Relaxed structures: Mo3Ti on amorphous HfO2

The learned potential PET-MAD made the oxide and the electrode by melting and quenching. DFT then relaxed the atoms toward forces of 0.1 eV/Å.

A periodic stack of oxide and electrode (Hf42Mo56O84Ti19), relaxed in r2SCAN:
201
Lattice="10.5 0 0 0 10.5 0 0 0 26.1208" pbc="T T T"
Hf 2.104 4.932 0.034
Hf 1.132 1.426 0.212
O 7.802 5.194 0.602
Hf 10.337 8.597 0.576
O 9.645 2.109 0.742
Hf 7.735 1.17 0.751
O 5.795 2.132 0.981
O 0.013 4.685 1.246
O 1.115 10.119 1.176
O 8.935 9.935 1.38
O 1.373 7.674 1.523
O 6.774 7.4 1.633
O 3.89 9.505 1.809
O 6.499 10.227 1.793
O 5.578 4.652 1.926
O 2.348 5.396 1.915
O 1.376 2.313 2.043
O 9.476 7.42 2.092
Hf 9.963 3.147 2.548
O 7.784 2.642 2.622
Hf 7.285 5.559 2.551
Hf 7.91 8.698 2.692
Hf 0.676 6.111 2.805
Hf 2.134 9.179 2.808
O 3.971 1.413 2.891
Hf 5.461 2.861 2.911
O 9.091 4.921 3.315
Hf 5.192 10.283 3.342
Hf 2.331 2.297 3.814
O 1.549 0.294 3.934
O 0.999 3.975 3.919
O 7.549 6.944 4.001
O 1.282 7.772 4.038
O 9.696 1.86 4.123
O 6.104 1.453 4.262
O 4.029 3.513 4.281
O 3.854 9.031 4.282
O 6.846 9.423 4.268
O 6.695 4.319 4.389
Hf 7.798 2.401 4.856
O 9.598 9.249 4.899
O 10.497 5.945 5.195
Hf 8.449 5.689 5.288
Hf 0.009 0.498 5.408
O 1.567 2.176 5.775
O 9.09 3.746 5.9
O 8.33 0.788 6.026
Hf 4.959 4.286 5.957
Hf 0.372 7.853 5.959
Hf 4.243 8.005 5.964
Hf 0.691 4.1 6.085
O 5.19 6.266 6.118
Hf 7.714 9.287 6.22
O 2.758 4.506 6.382
O 2.391 7.228 6.389
O 8.677 7.426 6.357
O 6.574 3.059 6.609
O 1.215 9.766 6.599
O 5.703 9.22 6.661
Ti 2.92 2.735 7.465
Ti 8.14 4.037 7.707
Ti 2.415 5.819 7.952
Mo 2.365 8.708 7.986
Mo 8.695 0.832 8.141
Ti 8.515 6.761 8.23
Ti 0.65 0.331 8.346
Mo 5.654 6.147 8.382
Ti 5.985 2.523 8.476
Ti 5.066 9.579 8.533
Mo 1.405 3.223 9.055
Mo 8.741 9.086 9.105
Mo 10.229 5.224 9.175
Mo 4.187 4.454 9.51
Mo 0.759 7.735 9.499
Mo 4.032 1.342 9.812
Mo 8.661 2.732 9.776
Mo 6.904 0.461 10.135
Ti 3.685 7.308 10.143
Mo 6.473 7.917 10.067
Mo 7.218 5.168 10.166
Mo 2.366 10.043 10.18
Ti 0.485 2.029 11.016
Mo 9.918 10.037 11.033
Mo 6.07 3.058 11.146
Ti 1.526 5.486 11.093
Ti 9.317 7.143 11.286
Mo 4.62 9.281 11.47
Ti 3.07 3.085 11.654
Mo 9.127 4.4 11.904
Mo 4.619 5.409 11.945
Mo 1.355 8.505 12.112
Mo 7.617 9.645 12.221
Mo 5.261 0.992 12.278
Mo 8.319 1.782 12.377
Mo 2.217 0.668 12.484
Ti 6.798 6.919 12.576
Mo 6.821 4.182 13.245
Mo 3.374 7.428 13.255
Mo 0.396 3.285 13.363
Mo 10.249 0.427 13.476
Mo 0.545 6.458 13.631
Mo 2.565 4.801 13.8
Mo 9.248 8.284 13.814
Mo 4.548 3.097 13.941
Mo 5.993 8.93 14.176
Ti 3.927 10.446 14.337
Mo 6.578 1.356 14.521
Mo 8.611 5.642 14.491
Ti 5.001 6.004 14.713
Ti 2.275 2.109 14.828
Ti 1.243 9.238 14.923
Mo 8.823 2.942 14.998
Mo 8.438 10.189 15.389
Mo 2.326 6.653 15.791
Mo 6.318 4.026 15.938
Mo 0.439 4.458 15.911
Mo 7.055 7.215 15.926
Mo 0.043 1.33 16.077
Mo 4.132 8.429 16.09
Mo 3.409 4.224 16.448
Mo 10.074 7.321 16.358
Mo 4.672 1.649 16.452
Mo 6.107 9.928 16.716
Mo 2.553 0.216 16.909
Mo 7.58 1.969 16.948
Ti 8.19 5.148 17.378
Ti 4.74 6.461 17.638
Mo 8.332 8.556 17.613
Mo 2.054 2.568 17.822
Mo 1.996 8.445 17.785
Mo 10.354 9.981 17.807
Mo 9.947 3.066 17.893
Mo 1.156 5.588 17.879
Mo 5.124 3.566 18.059
O 7.296 5.146 19.165
O 4.993 6.98 19.609
O 2.587 2.006 19.737
O 10.499 6.094 19.691
O 8.65 8.321 19.841
Hf 1.915 0.114 19.87
O 9.461 3.305 19.95
Hf 7.029 7.081 19.872
O 7.311 1.203 19.978
Hf 7.461 3.254 19.993
O 2.254 8.43 19.992
O 10.314 10.219 19.957
Hf 0.199 7.997 20.066
O 5.238 2.897 20.217
O 3.915 10.226 20.338
O 6.296 9.181 20.509
Hf 0.362 4.471 20.774
O 2.449 5.031 20.817
Hf 5.463 0.841 20.871
Hf 4.246 8.346 20.934
Hf 8.321 10.122 20.953
Hf 3.339 3.204 21.104
O 7.576 6.271 21.554
O 1.23 2.867 21.671
O 1.56 0.181 22.008
O 7.373 3.583 22.02
O 9.133 1.129 22.162
O 0.289 8.15 22.17
O 4.153 1.682 22.26
O 6.728 0.619 22.425
O 0.419 5.56 22.509
O 4.697 6.029 22.545
O 2.888 7.748 22.534
O 8.347 9.031 22.643
Hf 2.475 5.692 22.782
O 5.012 9.002 22.756
Hf 0.318 1.651 22.918
Hf 6.611 5.367 22.998
O 3.118 3.82 23.131
Hf 1.647 9.237 23.419
Hf 7.664 2.162 23.597
Hf 9.795 7.04 23.708
O 6.637 7.394 23.752
Hf 6.786 9.531 23.783
O 9.533 2.96 23.866
O 5.846 3.373 23.999
Hf 4.492 7.481 24.128
Hf 4.084 2.342 24.247
O 8.306 5.522 24.233
O 0.765 0.459 24.495
O 5.314 0.708 24.641
O 2.897 6.204 24.733
O 0.558 8.277 24.75
O 3.204 9.068 24.824
O 7.859 0.468 24.942
O 0.212 5.783 25.102
O 5.581 5.794 25.173
O 8.74 8.015 25.345
O 1.107 3.284 25.414
Hf 9.527 4.191 25.544
O 5.703 8.654 25.531
O 7.67 2.961 25.573
O 3.065 1.237 25.73
O 3.857 3.78 25.824
Hf 7.137 6.975 25.782
Hf 4.324 10.151 26.049
Hf 5.912 3.99 26.106

A periodic stack of oxide and electrode (Hf42Mo56O84Ti19), relaxed in r2SCAN:
201
Lattice="10.5 0 0 0 10.5 0 0 0 26.1084" pbc="T T T"
O 6.563 0.663 0.003
Hf 2.548 2.034 0.045
O 0.957 6.071 0.035
O 9.384 0.275 0.145
O 8.25 3.147 0.24
O 3.391 3.958 0.205
O 6.03 4.665 0.167
Hf 6.288 2.625 0.517
O 3.901 8.411 0.719
Hf 4.885 10.147 0.74
O 9.264 5.382 1.111
Hf 5.266 6.554 1.214
O 6.474 8.837 1.195
O 4.46 1.745 1.338
O 9.171 8.341 1.276
O 1.257 8.463 1.331
Hf 10.084 3.527 1.368
O 1.679 0.631 1.469
O 3.068 6.434 1.603
O 1.621 3.046 1.739
Hf 10.37 10.08 1.777
Hf 0 6.83 2.028
O 7.038 6.255 2.151
Hf 2.9 4.548 2.396
O 4.908 4.841 2.433
O 9.895 1.866 2.524
O 6.609 2.432 2.537
O 4.344 10.088 2.671
Hf 7.61 8.213 2.784
Hf 3.032 8.275 2.797
O 8.454 10.202 2.83
O 0.368 4.815 2.934
O 4.951 7.489 3.131
Hf 4.764 1.5 3.439
Hf 1.626 1.553 3.371
O 1.346 7.261 3.508
O 3.288 2.871 3.601
Hf 6.619 4.667 3.593
Hf 8.098 1.481 3.658
O 9.188 7.267 3.651
O 0.555 10.32 3.791
O 8.398 3.635 3.873
O 2.753 5.241 4.321
O 3.09 0.61 4.489
O 6.325 0.89 4.574
O 7.017 8.67 4.627
Hf 10.093 4.113 4.742
O 5.493 3.518 4.759
O 0.791 2.564 4.92
O 7.051 6.043 4.909
O 3.199 8.152 4.895
Hf 5.237 7.712 5.213
Hf 1.789 6.737 5.453
O 8.731 1.129 5.553
O 10.246 5.838 5.647
Hf 3.849 4.102 5.737
Hf 8.569 7.232 5.793
Hf 10.326 10.216 5.768
O 0.325 8.228 5.869
O 4.475 6.054 6.117
O 5.025 9.558 6.127
Hf 6.908 10.336 6.253
O 8.602 9.223 6.388
Hf 3.343 0.19 6.473
O 3.288 2.255 6.516
O 1.986 4.71 6.675
Ti 1.302 2.635 6.937
O 6.6 7.512 6.881
O 2.35 9.226 7.461
Mo 10.433 5.116 7.719
Ti 5.686 5.908 7.705
Mo 8.844 1.784 7.828
Mo 0.509 8.055 7.998
Mo 0.983 0.253 8.271
Mo 8.923 9.583 8.497
Mo 8.282 4.152 8.572
Ti 2.624 4.787 8.594
Mo 3.319 2.009 8.797
Ti 5.429 3.544 8.875
Mo 6.161 8.181 8.908
Mo 6.873 0.837 9.052
Mo 9.194 6.818 9.197
Ti 2.926 8.561 9.177
Ti 0.432 2.842 9.507
Mo 4.266 6.33 10.138
Mo 7.075 5.663 10.232
Mo 4.94 9.883 10.288
Ti 1.267 6.421 10.546
Mo 2.048 0.681 10.568
Mo 9.578 0.681 10.569
Mo 7.872 8.688 10.603
Mo 0.27 8.927 10.683
Mo 7.659 2.794 10.805
Mo 4.78 2.01 10.936
Mo 2.675 3.848 11.01
Mo 9.785 4.543 11.003
Mo 5.267 4.528 11.754
Mo 2.983 8.769 11.792
Mo 6.917 0.148 11.934
Ti 5.862 7.465 11.873
Mo 9.18 6.744 12.126
Ti 0.799 2.522 12.524
Mo 3.318 1.025 12.832
Mo 3.445 6.39 12.767
Mo 8.791 2.013 12.921
Mo 0.832 10.476 13.022
Mo 1.117 5.294 13.058
Ti 5.977 2.407 13.235
Ti 9.17 9.455 13.201
Mo 7.234 5.29 13.309
Ti 0.968 7.866 13.275
Mo 5.06 9.759 13.328
Ti 3.262 3.593 13.613
Mo 9.332 4.262 14.054
Mo 7.2 8.045 14.103
Mo 7.154 0.338 14.598
Ti 3.059 9.193 14.711
Mo 9.674 6.709 14.896
Mo 2.03 1.341 15.011
Ti 5.269 4.495 15.019
Mo 5.09 7.089 15.068
Ti 9.598 1.171 15.309
Mo 1 3.893 15.335
Mo 7.476 3.021 15.397
Ti 2.37 6.252 15.525
Mo 4.774 1.58 15.565
Mo 0.796 9.173 15.953
Mo 7.469 5.892 16.236
Mo 8.441 8.801 16.18
Mo 5.309 9.343 16.174
Mo 3.295 3.334 16.61
Mo 9.411 4.021 16.93
Mo 7.125 0.565 17.091
Mo 0.643 1.79 17.083
Mo 2.852 7.958 17.14
Mo 4.619 5.494 17.372
Ti 2.834 0.156 17.525
Mo 6.165 3.516 17.566
Ti 0.116 6.513 17.616
Mo 6.59 7.761 17.602
Mo 9.916 10.172 17.772
Mo 1.752 4.605 17.979
Mo 8.51 2.204 18.316
O 2.535 0.607 19.371
O 7.218 3.498 19.369
Hf 8.017 5.653 19.439
O 9.817 6.722 19.36
O 7.083 7.514 19.582
Hf 0.898 1.877 19.795
O 1.492 3.826 20.025
O 5.056 9.577 19.993
O 9.437 1.708 20.317
O 4.126 2.484 20.696
Hf 5.659 3.796 20.713
Hf 0.62 5.728 20.663
Hf 3.902 0.401 20.818
O 9.259 4.881 20.992
Hf 6.525 8.773 21.041
O 6.804 5.371 21.188
O 2.612 5.973 21.169
O 8.448 9.653 21.17
O 2.571 9.428 21.633
O 1.804 1.671 21.762
Hf 8.253 1.112 21.882
O 6.985 2.791 21.897
Hf 2.632 3.575 21.928
O 6.292 0.244 21.993
O 0.502 7.427 21.993
O 4.838 7.78 22.338
Hf 2.741 7.521 22.364
O 4.46 4.353 22.482
O 0.87 4.526 22.471
Hf 8.159 4.39 22.567
O 7.59 7.733 22.606
Hf 9.518 8.633 22.629
O 3.974 0.739 22.871
O 10.363 0.036 22.968
O 9.18 2.626 23.122
Hf 2.115 0.083 23.32
Hf 6.083 7.245 23.85
Hf 5.697 0.658 23.947
O 6.68 5.208 23.882
O 7.948 0.485 23.958
O 2.424 6.142 24.002
O 2.611 3.369 24.053
O 9.312 5.138 24.212
O 2.262 8.709 24.184
Hf 0.899 4.775 24.43
O 9.291 8.528 24.546
Hf 9.806 1.37 24.573
Hf 4.477 4.405 24.551
O 5.976 9.205 24.619
O 5.515 2.624 24.67
O 1.277 1.015 24.873
O 4.542 6.492 25.232
O 3.802 0.501 25.327
O 0.326 3.138 25.617
O 7.249 7.165 25.602
Hf 7.935 5.301 25.725
Hf 2.471 7.354 25.721
Hf 7.906 9.302 25.719

A periodic stack of oxide and electrode (Hf42Mo56O84Ti19), relaxed in r2SCAN:
201
Lattice="10.5 0 0 0 10.5 0 0 0 25.6792" pbc="T T T"
Hf 0.836 4.034 0.022
O 0.607 9.122 0.247
Hf 1.047 0.559 0.331
Hf 7.304 3.916 0.257
O 9.138 0.623 0.373
O 7.183 9.119 0.39
Hf 4.483 5.887 0.606
O 2.876 7.422 0.565
O 6.657 5.645 0.948
O 9.18 7.614 0.91
Hf 3.77 2.793 1.086
O 5.324 1.107 1.158
Hf 0.804 7.353 1.22
O 1.901 3.243 1.713
O 9.974 3.631 1.679
Hf 7.338 7.434 1.725
O 5.234 7.493 1.726
O 2.508 10.324 1.719
O 7.329 2.724 1.806
Hf 4.172 9.213 1.881
Hf 9.125 1.78 2.135
O 4.237 4.618 2.066
O 0.428 0.887 2.267
O 0.681 5.947 2.662
O 0.221 8.457 3.031
O 4.138 2.404 3.135
Hf 6.008 1.537 3.196
O 7.885 0.606 3.272
Hf 0.822 3.953 3.379
O 2.932 8.348 3.39
O 7.358 8.447 3.434
O 5.111 10.134 3.392
O 8.05 6.08 3.483
Hf 1.422 10.061 3.516
O 9.466 2.701 3.956
O 6.381 3.504 4.032
Hf 4.469 4.282 4.085
O 2.562 5.096 4.228
Hf 10.258 6.887 4.326
Hf 8.166 4.288 4.492
O 5.041 6.243 4.486
Hf 8.38 9.727 4.714
O 10.325 0.025 4.759
O 2.805 0.272 4.825
O 1.319 2.586 4.797
O 10.148 4.965 4.833
Hf 3.069 7.001 4.869
Hf 6.805 7.117 5.097
O 5.835 1.256 5.315
O 8.885 7.818 5.48
Hf 4.682 10.063 5.458
O 1.218 7.526 5.565
O 6.553 9.104 5.717
Hf 10.047 1.782 5.885
Hf 2.83 2.026 6.037
O 4.088 3.574 5.954
O 7.525 5.45 6.064
O 8.338 0.529 6.25
O 8.366 3.044 6.165
O 3.922 8.263 6.165
O 3.914 0.626 7.124
O 1.179 1.562 7.09
Hf 6.902 1.806 7.117
Ti 8.746 4.39 7.623
Ti 1.002 8.14 7.597
Mo 9.008 7.42 7.684
Mo 6.309 8.786 7.876
Mo 4.17 4.176 8.023
Mo 6.779 6.308 8.023
Mo 8.831 10.069 8.125
Mo 3.895 6.738 8.242
Mo 3.503 9.331 8.195
Mo 1.174 3.156 8.515
Mo 0.53 0.336 8.659
Ti 4.244 1.418 9.016
Mo 6.426 3.773 9.127
Mo 0.427 5.65 9.051
Mo 9.162 2.501 9.274
Mo 6.808 0.828 9.822
Mo 10.199 8.083 9.966
Mo 7.471 8.511 10.006
Mo 2.692 4.678 10.166
Mo 5.368 6.155 10.188
Mo 2.464 7.374 10.25
Ti 8.412 5.535 10.293
Mo 4.849 9.171 10.257
Mo 2.179 9.886 10.377
Mo 2.077 1.959 10.504
Mo 9.65 0.262 10.923
Mo 4.793 3.362 10.98
Mo 10.468 3.395 11.235
Mo 7.552 2.774 11.39
Ti 0.451 5.902 11.821
Mo 4.399 0.783 11.921
Ti 8.477 7.577 12.182
Ti 0.917 8.399 12.332
Mo 7.043 10.432 12.316
Mo 3.41 6.054 12.438
Mo 5.837 8.053 12.467
Mo 1.309 0.834 12.689
Mo 6.024 5.379 12.715
Ti 2.996 3.109 12.802
Mo 3.361 9.058 13.069
Mo 9.108 2.059 13.201
Mo 8.517 4.83 13.188
Ti 6.066 2.619 13.616
Ti 9.47 9.919 13.556
Ti 0.52 4.211 13.949
Mo 10.038 7.182 14.449
Mo 5.249 10.252 14.396
Mo 2.1 6.592 14.546
Mo 7.498 8.241 14.562
Mo 1.26 9.393 14.75
Mo 3.162 1.126 14.848
Mo 3.719 4.347 14.858
Ti 4.965 7.24 14.906
Mo 7.695 0.81 15.057
Ti 0.515 1.718 15.233
Mo 6.373 4.889 15.275
Mo 8.569 3.154 15.665
Mo 3.305 8.794 16.016
Mo 5.517 2.286 16.135
Ti 8.948 5.609 16.2
Mo 0.946 4.55 16.306
Mo 9.628 9.808 16.319
Mo 6.492 9.543 16.595
Ti 3.827 5.634 16.898
Ti 0.799 7.414 16.93
Mo 1.667 0.015 17.158
Mo 6.535 6.46 17.189
Ti 2.906 2.787 17.367
Mo 4.264 0.492 17.518
Mo 8.428 8.167 17.562
Mo 0.112 2.114 17.824
Mo 6.769 3.789 17.933
Ti 7.999 1.389 18.013
Ti 4.741 8.263 18.05
Mo 9.107 4.034 18.367
O 3.476 4.844 18.725
O 1.196 7.195 18.814
O 3.782 2.032 19.03
Hf 1.434 5.162 18.953
O 0.629 0.417 19.076
O 1.22 3.048 19.613
O 8.703 8.579 19.586
Hf 0.315 8.948 19.568
O 7.6 0.852 19.792
O 5.882 3.593 19.848
Hf 4.998 5.59 19.837
O 10.107 5.06 19.911
O 4.425 7.63 19.907
Hf 2.173 1.272 20.063
Hf 5.554 1.388 20.052
Hf 8.783 6.658 20.471
O 1.989 9.459 20.829
O 6.88 5.781 20.861
Hf 4.081 9.208 21.096
O 5.897 10.061 21.055
O 1.948 4.993 21.221
O 10.495 7.551 21.168
Hf 7.53 3.76 21.252
Hf 7.906 9.805 21.305
O 3.776 0.875 21.368
O 9.916 10.027 21.415
Hf 0.346 3.778 21.549
O 6.388 2.178 21.845
O 4.477 5.658 21.833
O 7.607 7.904 21.837
O 1.418 1.961 21.963
O 9.113 5.197 22.078
O 9.111 2.61 22.2
Hf 0.696 8.946 22.599
Hf 6.203 6.601 22.772
O 4.861 8.314 22.755
O 6.656 4.487 23.047
Hf 2.807 5.274 23.019
O 3.635 3.279 23.096
O 2.1 7.217 23.231
Hf 2.877 1.355 23.259
O 2.52 9.812 23.45
Hf 5.539 2.907 23.521
O 0.842 4.468 23.466
O 7.878 10.326 23.629
O 4.89 0.984 23.84
O 9.894 7.914 23.776
Hf 9.129 1.612 23.948
Hf 9.419 5.909 23.945
O 10.482 10.489 23.97
O 7.598 6.609 24.227
O 4.604 6.384 24.311
Hf 3.514 8.213 24.3
O 7.194 2.111 24.714
O 9 4.123 24.897
O 0.305 2.236 24.962
Hf 6.163 0.197 25.19
Hf 9.087 9.163 25.159
O 2.74 1.59 25.334
O 2.819 4.63 25.409
O 5.274 3.709 25.496
O 0.336 5.981 25.53
O 4.587 9.425 25.529

A periodic stack of oxide and electrode (Hf42Mo56O84Ti19), relaxed in r2SCAN:
201
Lattice="10.5 0 0 0 10.5 0 0 0 25.4124" pbc="T T T"
Hf 8.484 8.947 0.081
Hf 3.092 8.952 0.167
Hf 5.458 6.499 0.302
O 1.745 0.03 0.714
O 1.281 5.091 0.795
O 9.706 7.494 0.809
O 6.766 8.248 0.88
O 3.805 5.341 1.143
O 6.866 0.529 1.174
O 1.756 7.728 1.237
O 4.286 10.466 1.175
O 5.139 2.771 1.28
O 6.867 5.293 1.297
O 9.364 4.553 1.387
O 10.257 1.979 1.582
O 2.515 2.777 1.603
O 4.29 7.895 1.659
O 9.323 9.827 1.692
Hf 0.635 3.775 2.238
Hf 2.585 0.655 2.537
Hf 8.362 1.158 2.476
Hf 5.746 9.431 2.486
Hf 10.418 8.255 2.629
Hf 4.169 3.755 2.65
Hf 2.925 6.627 2.677
O 7.605 2.947 2.852
Hf 8.047 4.936 2.987
O 8.886 6.923 3.175
O 4.769 5.559 3.339
O 1.336 9.759 3.252
O 2.273 4.58 3.475
O 1.025 6.803 3.523
O 4.132 10.316 3.628
O 7.235 10.418 3.659
O 9.836 4.096 3.829
O 1.785 1.774 4.013
O 5.725 8.26 4.128
O 9.475 1.101 4.327
O 4.513 2.943 4.459
O 9.731 8.955 4.534
O 3.273 7.313 4.579
O 7.18 5.816 4.688
Hf 8.531 7.303 5.132
Hf 5.108 6.126 5.23
Hf 0.659 10.394 5.159
Hf 1.519 6.036 5.369
Hf 4.351 9.267 5.437
Hf 9.759 2.815 5.468
Hf 2.632 3.049 5.468
Hf 7.903 0.112 5.636
O 7.713 2.293 5.904
O 0.891 4.055 5.911
O 3.258 5.099 5.93
O 9.995 6.288 5.934
O 2.382 9.711 5.971
O 5.856 0.192 6.097
O 0.812 1.655 6.33
Hf 5.668 2.467 6.278
O 5.762 4.567 6.428
O 7.811 8.726 6.392
O 3.658 1.7 6.547
O 4.993 7.651 6.591
Ti 0.881 3.02 7.931
Ti 10.407 6.242 7.902
Mo 2.633 0.211 8.013
Mo 10.16 0.538 7.98
Mo 8.499 2.705 8.016
Mo 1.323 8.494 7.998
Mo 2.623 5.477 8.129
Mo 9.021 8.849 8.081
Mo 5.251 0.07 8.282
Ti 5.337 4.775 8.28
Ti 4.189 7.957 8.307
Mo 3.768 2.663 8.47
Mo 6.427 2.042 9.316
Mo 7.992 4.743 9.396
Ti 0.002 4.382 10.02
Mo 1.913 7 10.07
Ti 7.198 7.114 10.14
Mo 9.82 7.106 10.226
Mo 1.431 1.698 10.325
Mo 9.305 1.916 10.315
Mo 2.677 4.147 10.292
Mo 3.073 9.55 10.346
Mo 0.43 9.679 10.304
Mo 8.362 9.838 10.252
Ti 5.726 9.55 10.396
Mo 4.522 6.705 10.51
Mo 4.142 1.447 10.637
Ti 5.506 4.032 10.85
Mo 8.37 4.695 11.822
Mo 7.095 1.226 11.868
Mo 0.923 5.603 12.303
Ti 9.025 7.907 12.482
Mo 1.212 8.271 12.46
Mo 2.025 0.353 12.64
Mo 9.942 0.411 12.579
Ti 2.992 2.942 12.642
Mo 0.257 3.125 12.586
Mo 3.716 5.562 12.631
Mo 3.845 8.255 12.599
Ti 6.422 8.623 12.573
Ti 4.737 0.395 12.927
Mo 6.5 5.997 13.024
Mo 5.716 3.093 13.104
Mo 8.572 2.598 13.862
Mo 7.791 10.134 14.041
Mo 9.615 5.765 14.14
Mo 2.123 7.01 14.629
Ti 1.735 4.436 14.736
Mo 0.021 9.114 14.7
Mo 0.975 1.654 14.814
Mo 4.398 4.375 14.938
Ti 5.011 7.053 14.858
Mo 2.761 9.531 14.87
Mo 3.602 1.75 15.046
Mo 7.827 7.718 15.134
Mo 5.426 9.642 15.083
Mo 6.255 1.806 15.227
Mo 7.092 4.63 15.153
Mo 9.043 0.92 15.83
Mo 9.922 3.88 15.754
Mo 0.282 6.726 16.307
Mo 1.346 0.191 16.771
Mo 3.182 5.716 16.763
Mo 5.799 5.918 17.099
Mo 3.515 8.279 17.099
Ti 9.179 8.983 17.145
Mo 2.553 2.924 17.213
Ti 8.466 5.915 17.228
Mo 4.251 0.345 17.279
Mo 6.955 0.478 17.309
Mo 6.219 8.385 17.29
Ti 7.823 3.107 17.471
Ti 5.148 3.261 17.483
Ti 0.011 2.258 17.643
Mo 1.17 4.823 17.888
O 10.143 7.583 18.321
O 0.56 0.871 18.975
O 2.674 8.259 19.042
O 9.134 2.725 19.119
O 3.84 2.995 19.15
Hf 0.863 9.163 19.141
O 8.409 5.314 19.232
O 6.536 3.251 19.253
O 3.929 0.278 19.361
O 6.413 8.394 19.426
O 7.405 0.642 19.629
Hf 6.588 6.396 19.695
O 9.338 9.539 19.673
Hf 3.553 5.052 19.784
Hf 2.385 1.578 19.852
O 1.551 5.376 19.878
Hf 4.398 8.759 19.913
Hf 10.215 6.283 19.969
Hf 5.55 1.535 20.106
Hf 9.386 1.003 20.188
O 4.667 6.685 20.346
Hf 8.02 3.741 20.586
O 8.4 7.284 20.82
O 1.538 10.357 20.845
Hf 7.655 9.222 20.856
O 0.647 7.813 20.995
O 5.712 10.057 21.175
O 3.895 1.524 21.453
O 4.197 4.273 21.526
O 9.644 5.072 21.609
O 6.888 5.191 21.629
O 9.238 2.513 21.748
O 1.484 2.644 21.669
O 6.623 2.498 21.81
O 3.522 8.793 21.898
O 8.632 0.098 21.955
Hf 1.567 8.972 22.313
O 6.921 8.231 22.667
Hf 8.29 6.599 22.788
Hf 0.234 3.774 22.881
Hf 5.516 4.117 22.892
Hf 2.734 1.543 23.021
Hf 5.21 9.347 23.056
Hf 8.029 1.53 23.281
O 1.171 0.209 23.448
O 1.612 5.144 23.674
O 9.434 7.925 23.804
O 6.416 0.331 23.861
O 3.812 0.035 24.095
O 4.121 2.71 24.053
O 9.534 5.354 24.119
O 1.805 8.041 24.141
O 6.995 5.851 24.229
O 9.469 2.772 24.26
O 4.516 5.252 24.256
O 1.513 2.65 24.385
O 6.852 2.967 24.439
O 4.648 8.031 24.524
O 9.058 0.261 24.643
Hf 2.872 4.232 25.031
Hf 0.552 6.655 24.978
Hf 0.304 1.124 25.182
Hf 8.117 4.401 25.259
Hf 5.347 1.32 25.4
